Relaxed surfaces of MgBi4O9 (P2/c)

Miller indices refer to the conventional cell with roughly a = 8.1 Å, b = 5.6 Å, c = 11.2 Å, beta = 130.0°. A slab's termination, or an adsorbate's site, needn't be the most stable one. Unless it was free, the lattice is the bulk crystal's, which may come from another functional.

A (010) slab (16 Bi, 4 Mg and 36 O atoms), relaxed in r2SCAN:
56
Lattice="8.2562 0 0 1.0613 8.5225 0 0 0 25.3604" pbc="T T F"
O 2.235 4.6 7.288
O 3.485 8.183 7.288
O 8.043 1.557 7.68
O 4.872 2.704 7.68
Bi 8.832 5.303 8.431
Bi 5.144 7.481 8.431
Bi 1.176 0.529 8.635
Bi 3.483 3.732 8.635
Mg 6.457 2.131 8.654
O 4.746 5.412 9.083
O 0.974 7.372 9.083
O 2.329 2.131 9.43
O 5.579 0.629 9.754
O 7.336 3.632 9.754
O 1.978 4.85 9.968
O 3.742 7.934 9.968
O 6.988 6.392 10.134
O 8.378 1.001 10.562
O 4.537 3.26 10.562
Bi 5.899 4.788 10.906
Bi 8.077 7.996 10.906
Mg 2.86 6.392 11.151
Bi 4.057 1.244 11.387
Bi 0.602 3.017 11.387
O 4.659 5.978 12.023
O 1.061 6.805 12.023
O 5.728 0.153 12.401
O 7.187 4.108 12.401
O 2.13 4.415 12.96
O 3.59 8.369 12.96
O 8.256 1.717 13.337
O 4.659 2.544 13.337
Bi 8.716 5.505 13.974
Bi 5.261 7.278 13.974
Mg 6.457 2.131 14.21
Bi 1.241 0.526 14.454
Bi 3.418 3.735 14.454
O 4.781 5.262 14.798
O 0.939 7.521 14.798
O 2.329 2.131 15.226
O 5.576 0.589 15.392
O 7.339 3.673 15.392
O 1.981 4.89 15.607
O 3.739 7.894 15.607
O 6.988 6.392 15.931
O 8.343 1.151 16.277
O 4.572 3.11 16.277
Bi 5.834 4.791 16.726
Mg 2.86 6.392 16.707
Bi 8.142 7.993 16.726
Bi 4.174 1.042 16.93
Bi 0.485 3.219 16.93
O 4.445 5.819 17.68
O 1.275 6.965 17.68
O 5.832 0.339 18.073
O 7.083 3.922 18.073

A (11-1) slab (24 Bi, 6 Mg and 54 O atoms), relaxed in r2SCAN:
84
Lattice="8.5883 0 0 -1.0202 9.9573 0 0 0 28.6038" pbc="T T F"
O 1.609 0.703 7.73
O 0.301 3.822 7.941
O 2.782 4.647 7.991
Mg 1.91 2.637 8.121
Bi 5.28 0.933 8.433
O 6.014 3.396 8.517
Bi 0.965 5.964 8.458
O 3.556 8.79 8.453
O 7.467 1.195 8.866
O -0.66 7.909 8.957
O 3.644 2.387 9.142
Bi 4.427 4.537 9.161
O 5.597 6.156 9.246
Bi 0.632 0.001 9.315
Bi 7.828 3.237 9.627
O 1.065 2.175 10.051
O -0.086 5.196 10.179
O 2.219 6.649 10.213
Bi 3.141 8.524 10.4
O 5.182 0.475 10.548
O 1.336 9.634 10.574
Bi 6.928 7.148 10.747
O 3.656 4.274 11.052
O 7.141 9.472 11.067
Bi 2.925 2.165 11.248
O 6.808 2.81 11.339
O 4.779 7.661 11.405
Mg 6.74 0.818 11.977
Mg 1.991 5.61 11.956
O 1.576 3.704 12.419
O 2.748 8.674 12.571
O 0.447 6.977 12.714
Bi 5.504 4.166 12.959
O 4.875 2.025 13.109
Bi 0.745 9.178 13.147
O 3.444 5.903 13.449
O -0.126 1.366 13.502
O 6.191 6.691 13.491
Bi 4.422 7.824 13.53
O 7.562 4.466 13.614
O 5.515 9.551 13.664
Bi 0.571 3.23 14.109
Bi -0.571 6.419 14.495
O 3.073 0.098 14.94
O 1.026 5.183 14.989
Bi 4.167 1.824 15.074
O 2.397 2.957 15.113
O 0.126 8.283 15.102
O 5.145 3.746 15.155
Bi 7.843 0.47 15.457
O 3.713 7.623 15.495
Bi 3.084 5.482 15.645
O 8.141 2.671 15.89
O 5.84 0.974 16.033
O 7.012 5.945 16.185
Mg 6.598 4.038 16.648
Mg 1.848 8.831 16.627
O 3.809 1.987 17.199
O 1.781 6.838 17.264
Bi 5.664 7.483 17.356
O 1.448 0.176 17.537
O 4.932 5.374 17.552
Bi 1.661 2.5 17.856
O 7.253 0.014 18.03
O 3.406 9.174 18.055
Bi 5.447 1.125 18.203
O 6.369 2.999 18.391
O 0.086 4.452 18.425
O 7.524 7.473 18.553
Bi 0.76 6.412 18.977
Bi -0.632 9.647 19.289
O 2.991 3.492 19.358
Bi 4.161 5.111 19.443
O 4.944 7.261 19.462
O 0.66 1.74 19.647
O 1.121 8.454 19.738
Bi 7.624 3.684 20.146
O 2.575 6.252 20.087
O 5.032 0.858 20.151
Bi 3.308 8.716 20.17
Mg 6.679 7.011 20.483
O 5.806 5.001 20.613
O -0.301 5.827 20.663
O 6.98 8.945 20.873

A (111) slab (32 Bi, 8 Mg and 72 O atoms), relaxed in r2SCAN with the first 46 atoms held:
112
Lattice="10.0094 0 0 -2.7353 12.2042 0 0 0 27.4491" pbc="T T F"
Bi 4.007 10.088 11.533
Bi -0.934 5.259 11.559
Bi -0.047 8.862 11.593
O 9.716 0.778 11.747
Mg 7.786 1.443 11.671
Bi 1.204 2.639 11.711
O 4.368 8.085 11.717
Bi 2.87 6.224 11.753
Mg 6.298 7.42 11.793
Bi 4.122 0.001 11.871
Bi 5.009 3.604 11.905
Bi 7.342 10.98 11.931
O 9.166 3.311 12.306
O 7.798 8.928 12.264
O 2.187 10.23 12.548
O 7.488 5.982 12.624
O 0.355 6.44 12.749
O 3.258 4.303 12.892
O 4.803 1.713 13.024
O 5.426 10.654 12.974
O 6.081 3.809 13.7
O 2.724 7.072 13.749
O 7.627 1.219 13.832
O -2.215 11.286 13.974
O 0.661 11.744 14.1
O 5.963 7.496 14.176
O 1.719 2.211 14.418
O 0.351 8.798 14.459
Bi 5.876 1.918 14.818
Bi 0.807 6.746 14.793
Bi 6.763 5.521 14.853
Mg 1.851 10.306 14.93
Bi -0.329 2.883 15.012
O 1.169 4.744 14.976
O 3.782 9.641 15.007
Bi 5.279 11.502 14.971
Mg 3.099 4.079 15.053
Bi -1.813 8.864 15.131
Bi 1.81 0.263 15.165
Bi 4.143 7.639 15.19
O 4.599 5.587 15.524
O 3.231 12.174 15.565
O -1.012 6.889 15.807
O 4.289 2.641 15.883
O 7.165 3.099 16.009
O 0.058 0.962 16.151
O 1.977 1.412 7.164
O 9.215 2.874 7.322
O 7.102 6.036 7.415
O 4.575 7.957 7.615
O 0.385 6.571 7.918
Bi 0.087 1.264 8.148
O 5.309 1.977 8.148
O -1.753 8.984 8.198
O 3.03 4.098 8.308
Bi 2.175 8.401 8.263
O -2.355 11.5 8.323
Bi 6.109 9.429 8.438
Bi -1.509 6.94 8.546
Bi 3.274 2.134 8.621
Bi 7.36 3.273 8.555
Bi 5.06 6.18 8.565
Mg 1.504 5.194 8.839
Bi 3.214 12.161 8.775
Mg -0.561 10.713 8.954
O 1.047 12.171 9.063
O 8.157 1.377 9.277
O 2.757 6.717 9.32
O 0.684 9.253 9.546
O 3.411 9.879 9.509
O 8.365 4.902 9.624
O 1.279 1.977 9.66
O 6.427 7.56 9.658
O -0.852 7.149 10.523
O 5.918 10.402 10.453
O 3.682 2.397 10.717
O 0.974 4.641 10.714
O 6.627 2.931 10.856
O 6.276 0.011 10.995
O -0.831 10.933 10.977
O 4.946 5.56 11.151
O -1.01 10.581 16.233
O 2.183 7.335 16.297
O -0.461 3.619 17.032
O 2.721 0.564 17.092
O 1.832 10.134 17.102
O 4.688 7.842 17.218
O 7.423 8.504 17.208
O 2.596 4.069 17.312
O 5.546 10.977 17.383
O 7.223 5.546 17.643
Mg 9.393 0.345 17.907
Mg -1.332 7.048 17.858
Bi 3.617 2.373 18.117
Bi 7.611 3.374 18.12
Bi -0.052 10.781 18.092
Bi 3.281 11.494 18.215
Bi 1.974 8.064 18.291
O 7.84 1.383 18.378
Bi 5.254 5.871 18.361
O 0.542 6.227 18.446
O -0.078 8.701 18.437
Bi 0.812 4.208 18.541
Bi 5.897 9.194 18.456
O 5.696 3.621 18.82
O -2.038 11.353 18.935
O 3.957 9.744 19.194
O 1.768 2.657 19.411
O 1.289 11.551 19.386
O 8.98 4.027 19.561
O 6.094 7.449 19.552
O 7.289 10.393 19.7

A (11-2) slab (24 Bi, 6 Mg and 54 O atoms), relaxed in r2SCAN with the first 36 atoms held:
84
Lattice="10.0094 0 0 -2.324 10.0191 0 0 0 26.0661" pbc="T T F"
Bi 6.878 3.972 10.656
O 7.331 6.033 10.801
Bi 4.815 7.053 10.808
O 5.459 2.442 10.895
O 4.962 4.92 11.201
Bi 5.606 0.309 11.288
O 3.09 1.329 11.295
Bi 3.543 3.39 11.44
O 1.723 4.411 11.522
O 0.214 1.107 11.714
O 5.33 9.602 11.814
Mg 1.387 6.753 11.966
O -1.595 8.133 11.997
Bi -0.523 9.929 12.188
Bi -0.511 3.182 12.649
O 3.317 6.684 12.632
O 7.334 3.851 12.731
O 1.229 8.814 12.655
O -0.113 5.965 13.335
O 5.993 1.003 13.411
O 3.904 3.133 13.434
Bi 7.733 6.635 13.417
Bi 5.42 9.907 13.878
O 8.817 1.684 14.069
Mg 5.834 3.063 14.1
O 1.892 0.215 14.252
O 7.007 8.71 14.352
O 5.499 5.405 14.545
Bi 3.679 6.427 14.626
O 4.131 8.488 14.772
Bi 1.616 9.508 14.778
O 2.26 4.897 14.866
O 1.762 7.374 15.171
Bi 2.406 2.763 15.258
O -0.109 3.783 15.265
Bi 0.343 5.844 15.41
O 4.149 9.016 7.385
O 9.095 0.329 7.456
Bi 6.413 8.143 7.515
O 0.982 8.424 7.487
Bi 6.409 1.216 7.866
O -1.647 7.161 7.926
O 2.407 5.614 8.021
Bi 2.606 0.261 8.25
Bi 2.756 7.655 8.179
O -0.106 0.88 8.506
Mg 4.404 4.716 8.542
O 4.797 6.656 8.578
O 6.221 3.882 8.694
O 4.585 0.612 8.772
O 3.089 3.509 9.384
Bi 1.03 4.433 9.384
O 6.726 8.486 9.604
O 7.159 0.847 9.688
Bi -1.409 7.428 9.904
O -0.288 9.236 10.016
O 2.792 7.691 10.232
Mg 8.967 0.413 10.273
O 0.298 6.318 10.303
O 8.83 3.248 10.536
O 8.401 6.568 15.53
O 4.429 2.126 15.834
O 6.924 3.499 15.763
Mg -1.745 9.404 15.793
O 7.509 0.581 16.05
Bi 8.63 2.388 16.162
O 0.063 8.969 16.378
O 0.495 1.33 16.462
Bi 6.192 5.383 16.682
O 4.132 6.308 16.682
O 2.636 9.205 17.294
O 1 5.934 17.372
O 2.425 3.161 17.488
Mg 2.818 5.101 17.524
O 7.328 8.936 17.56
Bi 4.615 9.556 17.817
Bi 4.465 2.161 17.887
O 4.814 4.203 18.045
O 8.868 2.655 18.141
Bi 0.813 8.601 18.2
O 6.24 1.392 18.58
Bi 0.808 1.674 18.551
O -1.874 9.488 18.61
O 3.072 0.801 18.681
